Relaxed crystal structures

CuInGe2N4 (I-4), relaxed in r2SCAN+rVV10:
{"group": "I-4", "cell": {"a": 4.693, "c": 8.709}, "sites": [["Ge", "2a", 0, 0, 0], ["In", "2b", 0, 0, 0.5], ["Ge", "2c", 0, 0.5, 0.25], ["Cu", "2d", 0, 0.5, 0.75], ["N", "8g", 0.2021, 0.246, 0.1278]]}

MgIn2GeN4 (I-4), relaxed in r2SCAN+rVV10:
{"group": "I-4", "cell": {"a": 4.752, "c": 9.513}, "sites": [["In", "2a", 0, 0, 0], ["Ge", "2b", 0, 0, 0.5], ["In", "2c", 0, 0.5, 0.25], ["Mg", "2d", 0, 0.5, 0.75], ["N", "8g", 0.2838, 0.2691, 0.1177]]}

In2GeO2N2 (Imma), relaxed in r2SCAN+rVV10:
{"group": "Imma", "cell": {"a": 6.336, "b": 6.209, "c": 8.696}, "sites": [["Ge", "4e", 0, 0.25, 0.1443], ["In", "4b", 0, 0, 0.5], ["In", "4d", 0.25, 0.25, 0.75], ["N", "8h", 0, -0.0046, 0.2574], ["O", "8i", 0.2298, 0.25, 0.0136]]}

In2GeO2N2 (Imma), relaxed in r2SCAN+rVV10:
{"group": "Imma", "cell": {"a": 6.056, "b": 6.315, "c": 8.953}, "sites": [["In", "4e", 0, 0.25, 0.1367], ["In", "4b", 0, 0, 0.5], ["Ge", "4d", 0.25, 0.25, 0.75], ["N", "8h", 0, -0.0414, 0.2585], ["O", "8i", 0.2532, 0.25, -0.0223]]}

ZnInGeN3 (C2221), relaxed in r2SCAN+rVV10:
{"group": "C222_1", "cell": {"a": 13.751, "b": 4.73, "c": 4.635}, "sites": [["In", "4a", 0.7473, 0, 0], ["Zn", "4a", 0.0765, 0, 0], ["Ge", "4a", 0.4237, 0, 0], ["N", "4b", 0, 0.721, 0.25], ["N", "8c", 0.153, 0.2625, 0.2733]]}

BeIn2GeN4 (I-4), relaxed in r2SCAN+rVV10:
{"group": "I-4", "cell": {"a": 4.649, "c": 8.838}, "sites": [["In", "2a", 0, 0, 0], ["Ge", "2b", 0, 0, 0.5], ["In", "2c", 0, 0.5, 0.25], ["Be", "2d", 0, 0.5, 0.75], ["N", "8g", 0.3091, 0.2431, 0.1288]]}
